Relaxed point defects in NbSb3O8 (P1)

Each is one defect in a periodic cell, named by the atoms that it adds and removes. Nearby atoms may have rearranged, and its site needn't be the most stable one. Unless it was free, the lattice is the bulk crystal's, which may come from another functional.

Sn in place of one Sb atom (Nb16O128Sb47Sn, atomic moments summing to 0.8 μB), relaxed in r2SCAN:
192
Lattice="0.0188 -11.0179 -0.0069 9.7878 5.5059 0.0039 -0.0029 -0.0306 23.7353" pbc="T T T"
Nb 0.017 -5.506 0.006
Nb 4.912 -5.509 0.006
Nb 0.006 -0.005 0.025
Nb 4.902 0.001 0.007
O 1.03 -7.053 0.518
O 5.925 -7.054 0.51
O 1.021 -1.548 0.527
O 5.924 -1.539 0.519
O 1.46 -9.782 0.575
O 1.453 -4.275 0.564
O 6.342 -4.271 0.572
O 6.339 1.237 0.577
O 3.234 -7.954 1.787
O 4.1 -5.207 1.806
O 9.002 -5.208 1.824
O 3.221 -2.45 1.788
O 8.118 -2.448 1.796
O 4.097 0.305 1.814
O 8.994 0.3 1.813
O 8.108 3.061 1.799
Sb 4.644 -3.31 2.939
Sb 9.545 -3.312 2.945
Sb 4.639 2.199 2.946
Sb 9.536 2.202 2.948
Sb 2.661 -6.059 2.962
Sb 7.557 -6.059 2.973
Sb 2.655 -0.55 2.962
Sb 7.551 -0.55 2.965
O 4.059 -7.053 4.027
O 3.254 -4.298 4.036
O 8.154 -4.297 4.043
O 4.05 -1.546 4.028
O 8.946 -1.546 4.033
O 3.246 1.212 4.041
O 8.147 1.21 4.041
O 8.936 3.962 4.039
O 0.934 -8.626 5.226
O 1.5 -5.881 5.236
O 6.4 -5.883 5.236
O 0.924 -3.116 5.229
O 5.824 -3.119 5.227
O 1.49 -0.372 5.241
O 6.389 -0.373 5.239
O 5.816 2.391 5.23
Nb 2.384 -9.606 5.928
Nb 0.024 -6.85 5.936
Nb 4.922 -6.851 5.935
Nb 2.374 -4.095 5.931
Nb 7.273 -4.095 5.933
Nb 0.016 -1.341 5.946
Nb 4.913 -1.343 5.938
Nb 7.266 1.412 5.933
O 3.482 -8.215 6.513
O 3.853 -5.451 6.515
O 8.751 -5.453 6.519
O 3.471 -2.705 6.515
O 8.369 -2.706 6.521
O 3.845 0.058 6.519
O 8.743 0.056 6.52
O 8.361 2.802 6.524
O 1.607 -10.022 7.749
O 0.82 -7.268 7.752
O 5.722 -7.269 7.75
O 1.599 -4.513 7.752
O 6.493 -4.516 7.752
O 0.813 -1.758 7.759
O 5.712 -1.763 7.753
O 6.488 0.992 7.752
Sb 0.201 -9.116 8.91
Sb 2.228 -6.357 8.905
Sb 7.126 -6.356 8.908
Sb 0.192 -3.605 8.915
Sb 5.09 -3.606 8.914
Sb 7.118 -0.85 8.908
Sb 2.219 -0.849 8.922
Sb 5.082 1.903 8.911
O 1.658 -8.167 9.974
O 0.776 -5.411 9.979
O 5.67 -5.412 9.98
O 1.648 -2.659 9.983
O 6.552 -2.663 9.977
O 0.764 0.099 9.989
O 5.66 0.093 9.976
O 6.542 2.849 9.978
O 3.42 -6.667 11.158
O 3.907 -3.914 11.172
O 8.81 -3.913 11.174
O 3.408 -1.159 11.164
O 8.313 -1.163 11.165
O 3.899 1.594 11.161
O 8.8 1.594 11.166
O 8.3 4.353 11.174
Sb 2.448 -8.271 11.852
Sb 4.887 -5.516 11.864
Sb 9.786 -5.514 11.875
Sb 2.438 -2.76 11.869
Sb 7.336 -2.764 11.862
Sb 4.878 -0.009 11.859
Sb 9.777 -0.01 11.865
Sb 7.328 2.747 11.861
O 1.459 -9.828 12.482
O 0.995 -7.072 12.481
O 5.886 -7.08 12.474
O 1.439 -4.32 12.486
O 6.343 -4.324 12.484
O 0.978 -1.566 12.489
O 5.878 -1.568 12.474
O 6.336 1.184 12.475
O 3.233 -7.987 13.651
O 4.113 -5.245 13.674
O 9.02 -5.236 13.687
O 3.212 -2.483 13.674
O 8.101 -2.474 13.671
O 4.115 0.272 13.665
O 8.994 0.269 13.668
O 8.098 3.022 13.664
Sb 2.667 -6.13 14.805
Sb 7.553 -6.111 14.821
Sb 4.683 -3.32 14.837
Sb 2.658 -0.58 14.844
Sb 7.529 -0.604 14.792
Sb 4.685 2.176 14.808
Sb 9.567 2.178 14.814
Sb 9.586 -3.298 14.861
O 3.28 1.168 15.83
O 4.082 -7.102 15.858
O 3.259 -4.334 15.869
O 8.168 -4.328 15.866
O 4.068 -1.586 15.873
O 8.939 -1.57 15.853
O 8.138 1.177 15.855
O 8.937 3.905 15.869
O 0.915 -8.581 16.924
O 6.403 -5.854 17.039
O 0.973 -3.132 17.039
O 5.886 -3.104 17.024
O 1.467 -0.404 17.005
O 5.878 2.414 17.04
O 1.506 -5.871 17.1
O 6.368 -0.338 17.065
Sb 2.417 -4.235 17.735
Sb 7.3 -4.241 17.726
Sn 2.381 1.299 17.729
Sb 7.304 1.278 17.723
Nb 4.88 -6.988 17.824
Nb 0.007 -1.464 17.793
Nb 9.791 -1.488 17.814
Nb 4.88 -1.449 17.832
O 8.766 -5.462 18.293
O 3.902 -5.416 18.306
O 8.743 0.038 18.282
O 3.484 -8.167 18.386
O 3.457 -2.72 18.354
O 8.36 -2.742 18.363
O 3.88 0.036 18.357
O 8.367 2.765 18.356
O 1.614 -10.068 19.601
O 0.831 -7.307 19.585
O 5.758 -7.287 19.592
O 1.665 -4.539 19.568
O 6.561 -4.548 19.564
O 0.827 -1.778 19.587
O 5.74 -1.797 19.597
O 6.557 0.969 19.563
Sb 0.248 -3.659 20.728
Sb 5.138 -3.672 20.726
Sb 2.227 -0.84 20.727
Sb 5.14 1.844 20.721
Sb 0.219 -9.185 20.751
Sb 2.253 -6.415 20.758
Sb 7.168 -6.399 20.759
Sb 7.152 -0.897 20.763
O 1.659 -8.203 21.817
O 0.824 -5.437 21.796
O 5.73 -5.433 21.799
O 1.659 -2.684 21.814
O 6.561 -2.695 21.817
O 0.792 0.072 21.825
O 5.719 0.079 21.799
O 6.559 2.817 21.817
O 3.411 -6.673 23.033
O 3.91 -3.923 23.007
O 8.806 -3.926 23.035
O 8.307 -1.168 23.039
O 3.899 1.589 23.018
O 8.799 1.584 23.024
O 3.412 -1.161 23.059
O 8.293 4.344 23.058
Sb 2.487 -8.293 23.683
Sb 2.479 -2.782 23.675
Sb 7.376 -2.782 23.689
Sb 7.367 2.723 23.692
